Relaxed point defects in AgCdAlS3 (Cm)

Each is one defect in a periodic cell, named by the atoms that it adds and removes. Nearby atoms may have rearranged, and its site needn't be the most stable one. Unless it was free, the lattice is the bulk crystal's, which may come from another functional.

S in place of one Al atom (Ag8Al7Cd8S25, charge +1), relaxed in r2SCAN+rVV10:
48
Lattice="-2.5259 -7.7215 5.2541 -2.5259 7.7215 5.2541 -10.7369 0 -5.1113" pbc="T T T"
S -11.32 -1.933 -3.697
S -11.322 1.93 -3.692
Cd -7.222 0.002 -3.431
S -8.004 -1.929 -2.054
S -8.006 1.931 -2.052
Al -10.233 -1.908 -1.783
Al -10.234 1.907 -1.779
S -10.761 -3.837 -0.576
S -10.777 -0.002 -0.57
S -10.765 3.838 -0.577
Ag -13.186 -3.8 0.14
Ag -6.623 -2.041 0.068
Ag -6.616 2.03 0.071
Ag -13.191 3.788 0.141
S -7.253 -0.004 1.452
S -7.313 -3.929 1.581
S -13.925 -1.883 1.616
S -13.925 1.875 1.618
S -7.304 3.924 1.578
Cd -3.055 -1.973 1.733
Cd -3.057 1.969 1.74
Cd -9.796 -3.833 1.807
Cd -9.714 0.002 1.771
Cd -9.787 3.841 1.8
S -3.895 -0.004 3.066
S -3.925 -3.868 3.19
S -10.588 -1.891 3.205
S -10.583 1.899 3.2
S -3.927 3.865 3.191
Al -6.106 -0.004 3.333
Al -6.149 -3.781 3.468
Al -12.809 -1.931 3.513
Al -12.804 1.933 3.513
Al -6.152 3.776 3.472
S -6.681 -1.838 4.589
S -6.679 1.829 4.589
S -13.329 0.002 4.742
S -6.759 -5.464 4.787
S -6.765 5.454 4.789
Ag -9.113 -2.068 5.223
Ag -2.492 -0.005 5.152
Ag -9.11 2.077 5.217
S -9.549 0.006 6.716
Cd -5.65 -2.072 6.909
Cd -5.65 2.065 6.909
S -6.595 -0.003 8.256
S -8.652 0.003 8.508
Ag -5.109 0.001 10.369

Ag in place of one S atom (Ag9Al8Cd8S23, charge +1), relaxed in r2SCAN+rVV10:
48
Lattice="-2.5259 -7.7215 5.2541 -2.5259 7.7215 5.2541 -10.7369 0 -5.1113" pbc="T T T"
S -11.363 -1.877 -3.665
S -11.345 1.985 -3.668
S -8.019 -1.86 -2.068
S -8.017 2.002 -2.073
Al -10.247 -1.875 -1.765
Al -10.25 1.952 -1.758
S -10.771 -3.838 -0.615
S -10.749 0.041 -0.534
S -10.751 3.859 -0.515
Ag -6.591 -1.934 0.043
Ag -6.587 2.011 0.012
Ag -13.199 -3.799 0.074
Ag -13.195 -0.034 0.105
Ag -13.223 3.915 0.095
S -7.181 -3.973 1.465
S -7.252 0.049 1.49
S -13.935 -1.929 1.617
S -13.823 1.938 1.577
S -7.372 3.944 1.594
Cd -9.702 -3.833 1.687
Cd -3.1 -1.86 1.745
Cd -9.729 -7.624 1.769
Cd -9.726 0.121 1.849
Cd -3.066 1.961 1.785
Cd -9.925 3.773 1.932
S -3.865 -3.852 3.08
S -10.597 -1.911 3.092
S -3.986 3.884 3.142
S -3.947 0.048 3.156
Al -6.067 -3.828 3.389
Al -6.168 0.098 3.414
Al -12.81 -1.941 3.509
Al -12.741 1.916 3.495
S -10.49 1.886 3.489
Al -6.186 3.863 3.516
S -6.661 -5.707 4.645
S -6.611 -1.911 4.59
S -6.846 1.95 4.634
S -6.669 5.877 4.613
Ag -8.924 -2.76 4.695
S -13.327 -0.003 4.687
Ag -9.672 1.296 6.269
Ag -9.868 -1.284 6.835
Cd -5.575 1.97 6.875
Cd -5.663 -1.903 7.025
S -6.517 0.089 8.301
Al -8.727 0.142 8.627
Ag -5.085 0.047 10.423

Ag in place of one S atom (Ag9Al8Cd8S23, charge +3), loosely relaxed in r2SCAN+rVV10:
48
Lattice="-2.5259 -7.7215 5.2541 -2.5259 7.7215 5.2541 -10.7369 0 -5.1113" pbc="T T T"
S -11.344 -1.854 -3.68
S -11.323 1.856 -3.701
Cd -8.118 0.068 -3.598
S -8.044 -1.949 -2.079
S -8.023 1.962 -2.03
Al -10.266 1.948 -1.764
Al -10.298 -1.9 -1.738
Al -3.196 0.04 -1.228
S -10.753 -3.842 -0.597
S -10.741 0.025 -0.556
S -10.797 3.894 -0.645
Ag -13.159 -3.937 0.103
Ag -13.162 0.047 0.061
Ag -6.619 2.011 0.055
Ag -13.197 3.957 0.088
Ag -6.681 -2.105 0.192
S -13.8 -1.932 1.473
S -7.211 0.016 1.454
S -13.818 1.992 1.506
S -7.338 -4.091 1.611
S -7.342 3.97 1.633
Cd -9.937 3.75 1.697
Cd -9.821 -3.821 1.767
Cd -9.674 -0.014 1.763
Cd -3.031 1.971 1.846
Cd -3.007 -1.936 2.033
Ag -8.108 6.249 2.644
S -3.871 3.943 3.11
S -3.92 -3.932 3.17
S -10.533 -1.886 3.199
S -3.939 0.051 3.156
S -10.546 1.869 3.198
Al -6.117 -3.883 3.431
Al -12.754 -1.942 3.395
Al -6.148 -0.003 3.382
Al -12.765 1.992 3.423
Al -6.04 3.842 3.457
S -13.362 0.013 4.495
S -6.681 -1.935 4.576
S -6.626 1.933 4.602
S -6.675 -5.794 4.709
S -6.581 5.808 4.76
Ag -8.998 2.332 5.048
Ag -9.064 -2.289 5.127
Cd -5.502 -2.005 6.84
Cd -5.517 2.043 6.908
S -6.464 0.003 8.104
Ag -5.105 -0.011 10.262

Ag in place of one S atom (Ag9Al8Cd8S23, charge -1), relaxed in r2SCAN+rVV10:
48
Lattice="-2.5259 -7.7215 5.2541 -2.5259 7.7215 5.2541 -10.7369 0 -5.1113" pbc="T T T"
S -11.298 1.699 -3.747
Cd -7.456 -0.065 -3.416
S -8.013 -2.032 -1.966
S -8.068 1.892 -1.988
Al -10.292 1.837 -1.781
Al -10.246 -2.037 -1.731
S -10.842 -0.089 -0.565
S -10.836 3.795 -0.624
S -10.671 -3.975 -0.494
Ag -6.437 -2.116 0.03
Ag -13.107 -3.958 0.238
Ag -6.719 1.882 0.181
S -7.201 -0.181 1.542
S -7.229 3.942 1.537
S -13.734 -1.941 1.558
Cd -3.049 1.878 1.621
S -13.77 5.685 1.576
S -7.044 -3.98 1.75
Cd -3 -2.134 1.729
Cd -9.694 -0.143 1.744
Cd -9.705 3.881 1.712
Cd -9.591 -3.971 1.864
Al -6.285 -6.154 2.457
S -10.698 1.879 2.909
S -3.848 -0.063 3.013
S -3.849 3.826 2.999
S -3.876 -3.849 3.331
S -10.414 -2.031 3.276
Al -6.05 0.048 3.446
Al -12.886 1.826 3.445
Al -6.059 3.811 3.442
Al -12.653 -2.014 3.458
Al -6.049 -3.52 3.769
S -6.59 1.921 4.623
S -6.823 -5.465 4.676
S -13.283 -0.116 4.661
S -6.554 5.643 4.666
Ag -9.05 1.547 4.753
S -6.487 -1.651 4.928
Ag -2.619 0.195 5.22
Ag -2.631 3.588 5.208
Ag -8.927 -1.785 5.437
S -10.096 0.149 6.599
S -3.561 1.892 6.863
Cd -6.063 1.415 7.562
Cd -5.278 -1.571 7.729
Ag -7.557 -0.468 8.789
Ag -5.144 -0.166 10.102

Ag in place of one S atom (Ag9Al8Cd8S23, charge -3), loosely relaxed in r2SCAN+rVV10:
48
Lattice="-2.5259 -7.7215 5.2541 -2.5259 7.7215 5.2541 -10.7369 0 -5.1113" pbc="T T T"
Ag -10.874 -0.161 -4.244
Cd -7.26 0.068 -3.388
S -7.947 -1.899 -1.962
S -7.933 2.069 -1.983
Al -10.229 -2.089 -1.869
Al -10.188 2.222 -1.622
Ag -11.412 0.038 -1.248
S -10.642 -3.961 -0.504
S -10.587 4.217 -0.537
Ag -12.505 2.385 -0.193
Ag -6.419 -1.836 0.128
Ag -6.43 1.833 0.113
Cd -9.996 0.254 0.936
S -13.556 5.181 1.311
S -13.577 -5.545 1.503
S -7.568 0.009 1.474
S -7.2 3.894 1.478
S -7.222 -3.833 1.558
Cd -9.693 -3.708 1.875
Cd -9.668 3.944 1.866
Cd -2.694 1.727 2.323
Cd -2.348 -1.771 2.685
S -4.408 -0.123 2.684
S -10.566 -1.596 2.897
S -3.99 -3.761 3.027
S -10.611 1.886 2.995
S -3.915 3.8 3.185
Al -12.731 -1.698 3.422
Al -6.472 -0.004 3.371
Al -6.124 3.935 3.419
Al -6.17 -3.871 3.506
Al -12.793 1.896 3.512
S -6.806 1.965 4.588
S -6.802 -1.931 4.682
S -13.361 0.063 4.744
S -6.546 5.794 4.692
S -6.521 -5.785 4.757
Ag -2.4 -3.679 4.983
Ag -3.174 -0.055 5.014
Ag -9.357 -1.825 5.122
Ag -9.317 1.945 5.168
S -3.242 -1.922 6.7
S -9.802 0.053 6.834
S -3.345 1.9 6.835
Cd -5.832 1.929 6.988
Cd -5.724 -1.956 7.097
S -6.429 0.013 8.492
Al -8.66 -0.004 8.761

Ag in place of one S atom (Ag9Al8Cd8S23, charge +2, atomic moments summing to 0.5 μB), loosely relaxed in r2SCAN+rVV10:
48
Lattice="-2.5259 -7.7215 5.2541 -2.5259 7.7215 5.2541 -10.7369 0 -5.1113" pbc="T T T"
S -11.3 -1.913 -3.672
S -11.319 1.91 -3.696
Cd -7.778 0.109 -3.547
S -7.981 -1.939 -2.062
S -8.03 1.997 -1.991
Al -10.233 -1.909 -1.753
Al -10.272 1.944 -1.765
Al -3.572 0.02 -1.637
S -10.735 -3.843 -0.584
S -10.739 0.009 -0.562
S -10.807 3.884 -0.616
Ag -13.155 -3.865 0.099
Ag -6.543 -2.055 0.083
Ag -13.162 0.03 0.083
Ag -6.61 2.035 0.106
S -13.868 -1.918 1.531
S -7.199 -0.003 1.467
S -13.877 1.965 1.542
S -7.313 -3.988 1.584
Cd -9.927 3.766 1.733
S -7.361 3.955 1.656
Cd -9.795 -3.822 1.785
Cd -9.662 -0.016 1.759
Cd -3.04 1.899 1.75
Cd -2.99 -1.949 1.938
Ag -7.88 6.449 2.295
S -3.915 3.854 3.066
S -3.926 -3.907 3.169
S -10.552 -1.886 3.202
S -3.918 0.016 3.153
S -10.562 1.856 3.199
Al -6.129 -3.878 3.445
Al -12.777 -1.937 3.429
Al -6.131 -0.021 3.394
Al -12.785 1.972 3.438
Al -6.082 3.828 3.508
S -6.675 -1.933 4.61
S -13.351 0.016 4.564
S -6.652 1.889 4.631
S -6.704 -5.775 4.673
S -6.57 5.744 4.769
Ag -9.049 2.25 5.111
Ag -9.081 -2.21 5.161
Ag -2.514 3.889 5.152
Cd -5.586 -1.945 6.948
Cd -5.588 1.96 6.981
S -6.511 0 8.27
Ag -5.072 -0.011 10.375

Ag in place of one S atom (Ag9Al8Cd8S23, charge -2, atomic moments summing to 0.5 μB), loosely relaxed in r2SCAN+rVV10:
48
Lattice="-2.5259 -7.7215 5.2541 -2.5259 7.7215 5.2541 -10.7369 0 -5.1113" pbc="T T T"
Ag -10.955 -0.173 -4.196
Cd -7.298 0.019 -3.405
S -8.029 2.018 -2.02
Al -10.291 -2.173 -1.877
S -8.014 -1.901 -1.932
Al -10.257 2.17 -1.559
Ag -11.412 -0.041 -1.102
S -10.654 -4.034 -0.494
S -10.611 4.174 -0.493
Ag -12.685 2.494 -0.391
Ag -13.123 -3.78 -0.09
Ag -6.4 -1.846 0.082
Ag -6.557 1.916 0.073
Cd -9.947 0.266 1.075
S -13.581 5.164 1.276
S -7.24 -3.814 1.526
S -7.453 0.011 1.481
S -7.178 3.948 1.504
S -13.74 -5.585 1.594
S -13.927 -1.997 1.6
S -14.011 1.934 1.71
Cd -2.999 1.943 1.716
Cd -9.71 -3.75 1.89
Cd -9.655 3.96 1.903
Cd -2.338 -1.819 2.645
S -10.537 -1.632 2.936
S -4.178 -0.002 2.856
S -3.967 -3.774 3.054
S -10.551 1.89 3.056
S -3.865 3.814 3.196
Al -6.16 -3.802 3.444
Al -6.342 0.036 3.363
Al -6.098 3.952 3.444
Al -12.708 -1.753 3.453
Al -12.74 1.845 3.52
S -6.642 -5.765 4.623
S -6.745 1.982 4.593
S -6.71 -1.886 4.671
S -13.379 0.024 4.726
S -6.507 5.808 4.728
Ag -9.259 -1.801 5.117
Ag -3.211 -0.023 5.19
Ag -9.234 1.934 5.219
S -9.837 0.036 6.822
Cd -5.769 1.934 6.988
Cd -5.666 -1.907 7.115
S -6.426 0.039 8.501
Al -8.659 -0.047 8.708

Ag in place of one S atom (Ag9Al8Cd8S23, charge -4, atomic moments summing to 0.6 μB), loosely relaxed in r2SCAN+rVV10:
48
Lattice="-2.5259 -7.7215 5.2541 -2.5259 7.7215 5.2541 -10.7369 0 -5.1113" pbc="T T T"
Ag -10.871 -0.09 -4.235
Cd -7.245 0.035 -3.377
Al -10.158 -2.069 -2.014
S -7.875 -2.006 -2.05
Al -10.194 2.164 -1.856
Ag -11.246 -0.019 -1.249
S -10.598 4.114 -0.598
S -10.697 -3.881 -0.548
Ag -6.428 -1.587 0.073
Ag -6.466 1.663 0.065
Ag -12.154 2.119 0.158
Cd -10.23 0.163 1.173
S -13.557 5.188 1.198
S -13.723 -5.411 1.348
S -7.231 -3.678 1.501
S -7.707 0.022 1.538
S -7.205 3.784 1.457
Cd -9.705 -3.667 1.799
Cd -9.682 3.78 1.786
Cd -2.293 -1.704 2.598
S -4.405 -0.045 2.562
Cd -2.542 1.725 2.736
S -4.01 -3.696 2.939
S -10.61 -1.677 3.05
S -10.44 -5.633 3.185
S -10.627 1.899 3.215
S -3.954 3.79 3.17
Al -6.434 0.01 3.331
Al -6.18 -3.848 3.44
Al -6.145 3.914 3.401
Al -12.795 -1.717 3.493
Al -12.835 1.908 3.596
S -6.789 1.957 4.589
S -6.577 5.807 4.635
S -6.586 -5.751 4.653
S -6.774 -1.912 4.653
S -13.411 0.053 4.805
Ag -2.45 -3.455 4.937
Ag -2.998 -0.203 4.977
Ag -9.297 -1.925 5.207
Ag -9.256 2.028 5.329
S -3.332 -1.873 6.796
S -9.792 0.025 6.794
S -3.323 1.897 6.882
Cd -5.809 1.966 6.988
Cd -5.815 -1.958 7.101
S -6.449 0.049 8.466
Al -8.675 0.029 8.729

Ag in place of one Cd atom (Ag9Al8Cd7S24, charge -1), relaxed in r2SCAN+rVV10:
48
Lattice="-2.5259 -7.7215 5.2541 -2.5259 7.7215 5.2541 -10.7369 0 -5.1113" pbc="T T T"
S -11.377 -1.925 -3.636
S -11.38 1.924 -3.636
S -8.051 -1.888 -2.04
S -8.051 1.876 -2.043
Al -10.234 -1.946 -1.743
Al -10.234 1.938 -1.744
S -10.779 -3.888 -0.56
S -10.777 3.88 -0.56
S -10.786 -0.004 -0.55
Ag -6.595 -1.931 0.002
Ag -6.597 1.933 -0.002
Ag -13.219 -3.899 0.077
Ag -13.22 -0.001 0.102
Ag -13.215 3.897 0.08
S -7.281 -3.851 1.524
S -7.263 0.001 1.528
S -7.278 3.852 1.521
S -13.896 -1.956 1.572
S -13.895 1.953 1.573
Cd -3.11 -1.928 1.726
Cd -3.113 1.932 1.729
Cd -9.766 -3.953 1.824
Cd -9.743 -0.003 1.808
Cd -9.763 3.942 1.825
S -3.946 -3.863 3.112
S -3.941 0.001 3.127
S -3.944 3.867 3.115
S -10.562 -1.954 3.171
S -10.56 1.944 3.176
Al -6.166 -3.866 3.414
Al -6.16 0.001 3.424
Al -6.164 3.867 3.413
Al -12.782 -1.911 3.483
Al -12.781 1.903 3.484
S -6.664 -5.793 4.619
S -6.671 -1.933 4.624
S -13.3 -0.004 4.644
S -6.668 1.935 4.624
S -6.664 5.794 4.618
Ag -9.133 -1.902 5.284
Ag -9.126 1.907 5.291
Ag -15.697 0.001 5.377
S -9.802 0.001 6.775
Cd -5.63 -1.913 6.989
Ag -12.293 -0.01 6.968
Cd -5.628 1.916 6.99
S -6.444 0.001 8.405
Al -8.679 0.001 8.629

Ag in place of one Al atom (Ag9Al7Cd8S24, charge -2), relaxed in r2SCAN+rVV10:
48
Lattice="-2.5259 -7.7215 5.2541 -2.5259 7.7215 5.2541 -10.7369 0 -5.1113" pbc="T T T"
S -11.394 -1.905 -3.61
S -11.392 1.897 -3.614
S -8.07 1.881 -2.051
S -8.071 -1.888 -2.05
Al -10.272 -1.929 -1.736
Al -10.271 1.924 -1.74
S -10.75 -3.9 -0.573
S -10.748 3.891 -0.572
S -10.789 -0.002 -0.522
Ag -6.633 -1.995 0.029
Ag -6.641 1.999 0.033
Ag -13.193 -3.967 0.073
Ag -13.188 3.966 0.074
S -13.867 -1.999 1.527
S -7.241 -0.001 1.501
S -13.861 1.994 1.524
S -7.266 -3.887 1.57
S -7.266 3.894 1.57
Cd -3.154 -1.998 1.718
Cd -3.151 1.995 1.722
Cd -9.718 -3.947 1.803
Cd -9.694 -0.002 1.826
Cd -9.719 3.937 1.806
S -10.562 -1.973 3.113
S -3.916 -0.003 3.088
S -10.559 1.965 3.121
S -3.939 -3.898 3.156
S -3.937 3.897 3.158
Al -12.771 -1.926 3.426
Al -6.13 0.001 3.41
Al -12.769 1.918 3.426
Ag -6.252 -7.708 3.488
Al -6.163 -3.841 3.492
Al -6.162 3.845 3.491
S -6.658 -1.878 4.621
S -13.288 -0.004 4.606
S -6.656 1.88 4.621
S -6.757 -5.568 4.749
S -6.751 5.577 4.743
Ag -9.116 -1.948 5.218
Ag -2.527 -0.004 5.201
Ag -9.108 1.954 5.231
Ag -15.721 -0.008 5.366
S -9.871 0 6.535
Cd -5.624 -1.884 6.996
Cd -12.219 -0.005 7.005
Cd -5.618 1.88 6.996
S -6.298 -0.002 8.387

Ag in place of one Al atom (Ag9Al7Cd8S24, charge -1, atomic moments summing to 0.8 μB), relaxed in r2SCAN+rVV10:
48
Lattice="-2.5259 -7.7215 5.2541 -2.5259 7.7215 5.2541 -10.7369 0 -5.1113" pbc="T T T"
S -11.379 -1.902 -3.635
S -11.385 1.893 -3.637
S -8.043 -1.886 -2.061
S -8.049 1.91 -2.056
Al -10.256 -1.918 -1.759
Al -10.264 1.921 -1.761
Ag -3.746 -0.02 -1.705
S -10.741 -3.878 -0.579
S -10.743 3.882 -0.582
S -10.788 0.001 -0.546
Ag -13.178 -3.965 0.078
Ag -6.649 -1.992 0.058
Ag -6.662 2.01 0.07
Ag -13.179 3.956 0.075
S -7.258 -3.935 1.55
S -13.86 -1.994 1.527
S -7.255 0.004 1.494
S -13.866 1.99 1.529
S -7.264 3.943 1.567
Cd -3.138 1.984 1.729
Cd -9.729 -3.905 1.794
Cd -3.126 -1.996 1.754
Cd -9.718 0.011 1.792
Cd -9.739 3.921 1.794
S -10.556 -1.941 3.138
S -3.915 -0.001 3.097
S -10.558 1.96 3.134
S -3.933 -3.91 3.161
S -3.928 3.895 3.153
Al -12.779 -1.924 3.434
Al -6.127 -0.002 3.397
Al -12.777 1.931 3.432
Al -6.148 -3.865 3.488
Al -6.141 3.851 3.5
S -6.667 -1.891 4.601
S -13.294 0.003 4.621
S -6.674 1.88 4.604
S -6.774 -5.58 4.756
S -6.755 5.559 4.782
Ag -9.129 -1.952 5.237
Ag -2.518 0 5.207
Ag -9.135 1.921 5.25
Ag -15.741 -0.005 5.322
S -9.828 -0.023 6.584
Cd -5.612 -1.898 6.978
Cd -12.24 0.02 7.006
Cd -5.616 1.89 6.979
S -6.337 -0.006 8.348

Cd in place of one S atom (Ag8Al8Cd9S23, charge +2), relaxed in r2SCAN+rVV10:
48
Lattice="-2.5259 -7.7215 5.2541 -2.5259 7.7215 5.2541 -10.7369 0 -5.1113" pbc="T T T"
S -11.343 1.94 -3.656
S -11.342 -1.939 -3.647
Cd -7.902 -0.001 -3.44
S -8.032 -1.975 -1.973
S -8.038 1.97 -1.971
Al -10.275 -1.955 -1.724
Al -10.281 1.952 -1.729
Al -3.528 0.002 -1.633
S -10.79 -3.889 -0.558
S -10.782 -0.002 -0.572
S -10.797 3.885 -0.562
Ag -13.22 -3.856 0.096
Ag -6.585 -2.043 0.129
Ag -13.195 -0.002 0.084
Ag -6.585 2.05 0.131
Ag -13.233 3.868 0.091
S -7.219 0.003 1.487
S -7.313 -3.97 1.603
S -13.882 -1.925 1.563
S -13.879 1.928 1.56
S -7.317 3.978 1.602
Cd -9.683 0.001 1.725
Cd -9.809 -3.872 1.786
Cd -3.068 -1.919 1.792
Cd -3.07 1.925 1.786
Cd -9.815 3.864 1.781
S -3.909 -3.872 3.125
S -3.921 0.004 3.144
S -3.916 3.875 3.12
S -10.564 -1.89 3.16
S -10.562 1.888 3.166
Al -6.132 0.001 3.395
Al -6.1 -3.88 3.453
Al -12.787 -1.963 3.456
Al -12.787 1.96 3.455
Al -6.107 3.883 3.455
S -6.635 -1.928 4.626
S -13.272 -0.001 4.616
S -6.639 1.929 4.626
S -6.682 -5.789 4.663
S -6.678 5.794 4.667
Ag -9.028 -2.374 5.012
Ag -9.031 2.365 5.024
Ag -15.71 -0.004 5.413
Cd -9.807 -0.012 6.409
Cd -5.594 -1.937 6.999
Cd -5.592 1.943 6.996
S -6.429 0.004 8.389

Cd in place of one S atom (Ag8Al8Cd9S23, charge -2), loosely relaxed in r2SCAN+rVV10:
48
Lattice="-2.5259 -7.7215 5.2541 -2.5259 7.7215 5.2541 -10.7369 0 -5.1113" pbc="T T T"
Ag -10.407 -0.032 -4.721
S -11.459 1.91 -3.579
S -11.429 -2.046 -3.515
Cd -7.406 -0.071 -3.409
S -8.149 -2.02 -2.021
S -8.111 1.912 -2.019
Al -10.31 1.944 -1.712
Al -10.345 -2.043 -1.632
S -10.826 3.898 -0.565
S -10.769 -4.01 -0.482
S -10.762 -0.011 -0.52
Ag -6.731 -2.1 0.06
Ag -6.714 2.03 0.11
S -13.337 -2.046 1.371
S -7.266 -0.047 1.43
S -7.286 4.057 1.446
S -7.28 -4.035 1.53
Cd -3.197 -2.107 1.686
Cd -9.726 -0.092 1.839
Cd -3.226 2.095 1.786
Cd -9.728 3.852 1.785
Cd -9.727 -3.896 1.867
S -3.987 -4.141 2.965
S -3.913 -0.03 3.013
S -3.998 4.122 3.034
S -10.519 1.9 3.172
Al -6.145 -0.013 3.339
Al -6.159 -3.868 3.435
Al -12.627 -1.978 3.443
S -10.378 -1.982 3.371
Al -12.751 1.892 3.413
Al -6.193 3.909 3.371
Al -6.142 -7.625 3.512
S -6.685 1.942 4.42
S -6.493 -1.913 4.592
S -13.206 -0.062 4.621
S -6.804 -5.695 4.713
S -6.858 5.728 4.65
Ag -2.588 -4.122 5.001
Ag -2.482 0.293 5.098
Ag -2.605 3.757 5.141
Ag -9.065 1.67 5.274
Ag -8.814 -1.592 5.431
Cd -4.736 -0.722 6.682
S -3.293 1.97 6.766
S -10.008 0.016 6.948
Cd -6.683 1.186 7.092
Cd -6.23 -0.953 8.937

Cd in place of one S atom (Ag8Al8Cd9S23, charge -4), loosely relaxed in r2SCAN+rVV10:
48
Lattice="-2.5259 -7.7215 5.2541 -2.5259 7.7215 5.2541 -10.7369 0 -5.1113" pbc="T T T"
Ag -10.838 -0.007 -4.756
Cd -7.221 -0.012 -3.404
Al -10.233 -2.033 -2.091
S -7.917 -2.011 -2.066
Al -10.187 2.027 -2.112
Al -3.631 0.002 -1.697
Cd -11.464 0.023 -1.216
S -10.604 3.851 -0.571
S -10.588 -3.868 -0.542
Ag -12.73 -2.424 -0.452
Ag -12.801 2.478 -0.427
Ag -6.511 -1.592 0.092
Ag -6.546 1.62 0.12
S -13.475 -5.304 1.047
S -13.487 5.295 1.058
Cd -10.536 0.007 1.31
S -7.174 -3.725 1.578
S -7.794 -0.017 1.606
S -7.22 3.745 1.589
Cd -9.665 -3.706 1.821
Cd -9.724 3.721 1.814
Cd -2.513 -1.675 1.955
Cd -2.476 1.665 1.976
S -4.302 0.01 2.981
S -3.947 3.667 3.126
S -10.405 -5.707 3.169
S -3.927 -3.683 3.157
S -10.582 -1.825 3.231
S -10.59 1.825 3.236
Al -6.455 -0.002 3.351
Al -6.112 -3.825 3.515
Al -6.128 3.824 3.509
Al -12.782 -1.928 3.602
Al -12.789 1.909 3.626
S -6.78 -1.937 4.714
S -6.798 1.935 4.703
S -6.588 -5.78 4.754
S -13.317 -0.017 4.771
S -6.576 5.781 4.761
Ag -9.24 -1.999 5.359
Ag -9.27 1.983 5.378
Ag -2.746 0.013 5.712
S -3.343 -2.094 6.934
S -9.762 -0.012 6.88
S -3.36 2.092 6.969
Cd -5.814 -2.015 7.137
Cd -5.837 2.011 7.128
S -6.476 -0.002 8.475

Cd in place of one S atom (Ag8Al8Cd9S23, charge +1, atomic moments summing to 0.5 μB), relaxed in r2SCAN+rVV10:
48
Lattice="-2.5259 -7.7215 5.2541 -2.5259 7.7215 5.2541 -10.7369 0 -5.1113" pbc="T T T"
Ag -10.685 0.001 -4.949
S -11.376 -1.974 -3.605
Cd -7.584 0.008 -3.565
S -11.379 1.976 -3.608
S -8.046 -1.908 -1.986
S -8.052 1.914 -1.978
Al -10.267 -1.944 -1.711
Al -10.273 1.947 -1.711
S -10.763 -3.902 -0.556
S -10.771 3.905 -0.558
S -10.798 0 -0.55
Ag -13.196 -3.918 0.047
Ag -13.207 3.921 0.045
Ag -6.571 -2.04 0.095
Ag -13.216 -0.001 0.12
Ag -6.563 2.04 0.098
S -13.874 -1.984 1.517
S -7.211 0 1.491
S -13.874 1.983 1.517
S -7.318 -3.949 1.608
S -7.319 3.949 1.606
Cd -9.675 0.002 1.739
Cd -9.823 -3.915 1.815
Cd -3.106 -1.922 1.781
Cd -3.109 1.92 1.778
Cd -9.824 3.917 1.81
S -3.927 -3.885 3.111
S -10.581 -1.894 3.146
S -10.58 1.898 3.144
S -3.931 3.882 3.107
S -3.932 -0.001 3.163
Al -12.811 -1.934 3.434
Al -6.143 -0.002 3.409
Al -12.81 1.936 3.434
Al -6.117 -3.897 3.47
Al -6.12 3.892 3.469
S -13.436 0.001 4.523
S -6.653 -1.931 4.639
S -6.654 1.926 4.639
S -6.651 -5.814 4.655
S -6.652 5.807 4.66
Ag -9.066 -2.336 5.04
Ag -9.064 2.345 5.036
Cd -9.904 0.009 6.507
Cd -5.583 -1.913 7.003
Cd -5.582 1.908 7.006
S -6.292 -0.003 8.476
Al -8.492 -0.007 8.753

Cd in place of one S atom (Ag8Al8Cd9S23, charge -1, atomic moments summing to 0.5 μB), relaxed in r2SCAN+rVV10:
48
Lattice="-2.5259 -7.7215 5.2541 -2.5259 7.7215 5.2541 -10.7369 0 -5.1113" pbc="T T T"
Ag -10.432 -0.01 -4.739
S -8.153 -1.928 -2.09
S -8.128 1.907 -2.055
Al -10.346 -1.972 -1.678
Al -10.326 1.942 -1.704
Al -3.734 -0.054 -1.584
S -10.759 -3.945 -0.514
S -10.799 0.001 -0.507
S -10.814 3.903 -0.548
Ag -6.895 -2.065 0.075
Ag -6.743 2.022 0.056
S -13.391 -2.163 1.397
S -7.331 -4.048 1.528
S -7.29 -0.009 1.472
S -13.833 2.096 1.536
S -7.318 3.97 1.519
S -0.77 -1.964 1.583
S -0.77 1.914 1.555
Cd -3.262 -2.083 1.775
Cd -9.754 -0.05 1.837
Cd -9.771 3.866 1.817
Cd -9.779 -3.864 1.872
Cd -3.257 2.12 1.857
S -3.979 -4.22 2.953
S -4.033 4.238 2.994
S -3.938 -0.006 3.097
S -10.507 1.915 3.22
Al -6.173 -4.005 3.399
S -10.413 -1.944 3.365
Al -6.167 -0.016 3.365
Al -12.731 1.94 3.429
Al -6.213 3.921 3.433
Al -12.654 -1.972 3.464
S -6.551 -2.003 4.518
S -6.647 1.927 4.533
S -13.258 -0.021 4.588
S -6.812 -5.759 4.755
S -6.975 5.664 4.756
Ag -2.53 -4.248 4.965
Ag -2.591 4.056 5.047
Ag -2.54 0.084 5.256
Ag -9.036 1.732 5.301
Ag -8.872 -1.777 5.441
Cd -4.974 -1.266 6.494
Cd -5.606 1.394 6.925
Cd -12.315 -0.003 7.029
S -9.848 -0.009 6.952
Cd -6.328 -0.656 8.794

Cd in place of one S atom (Ag8Al8Cd9S23, charge -3, atomic moments summing to 0.5 μB), loosely relaxed in r2SCAN+rVV10:
48
Lattice="-2.5259 -7.7215 5.2541 -2.5259 7.7215 5.2541 -10.7369 0 -5.1113" pbc="T T T"
Ag -10.92 -0.001 -4.112
Cd -7.338 0.009 -3.371
S -8.038 -2.005 -2.038
S -8.021 2.029 -2.042
Al -10.344 -2.179 -1.921
Al -10.327 2.178 -1.917
Cd -11.403 0.006 -1.04
S -10.637 -4.036 -0.501
Ag -12.709 -2.401 -0.496
Ag -12.742 2.408 -0.519
S -10.652 4.032 -0.509
Ag -6.55 -1.86 0.028
Ag -6.59 1.847 0.071
S -13.599 -5.309 1.191
Cd -9.999 0.013 1.233
S -13.611 5.309 1.188
S -7.454 -0.029 1.535
S -7.194 -3.841 1.567
S -7.216 3.853 1.573
S -14.012 -2.069 1.755
Cd -2.734 -1.882 1.82
Cd -2.73 1.877 1.781
S -14.01 2.071 1.759
Cd -9.685 -3.761 1.851
Cd -9.713 3.787 1.852
S -4.126 0.01 2.934
S -10.544 -1.781 3.146
S -10.539 1.792 3.149
S -3.903 -3.77 3.2
S -3.908 3.749 3.176
Al -6.291 -0.005 3.374
Al -6.107 -3.836 3.485
Al -6.11 3.831 3.48
Al -12.741 -1.829 3.559
Al -12.739 1.827 3.562
S -6.63 -5.778 4.706
S -6.709 -1.922 4.693
S -6.718 1.916 4.683
S -6.604 5.769 4.713
S -13.384 -0.001 4.758
Ag -9.209 -1.889 5.278
Ag -9.219 1.886 5.295
Ag -3.064 0.002 5.469
S -9.861 -0.007 6.888
Cd -5.746 -1.947 7.14
Cd -5.747 1.944 7.127
S -6.457 0.002 8.535
Al -8.675 -0.003 8.753
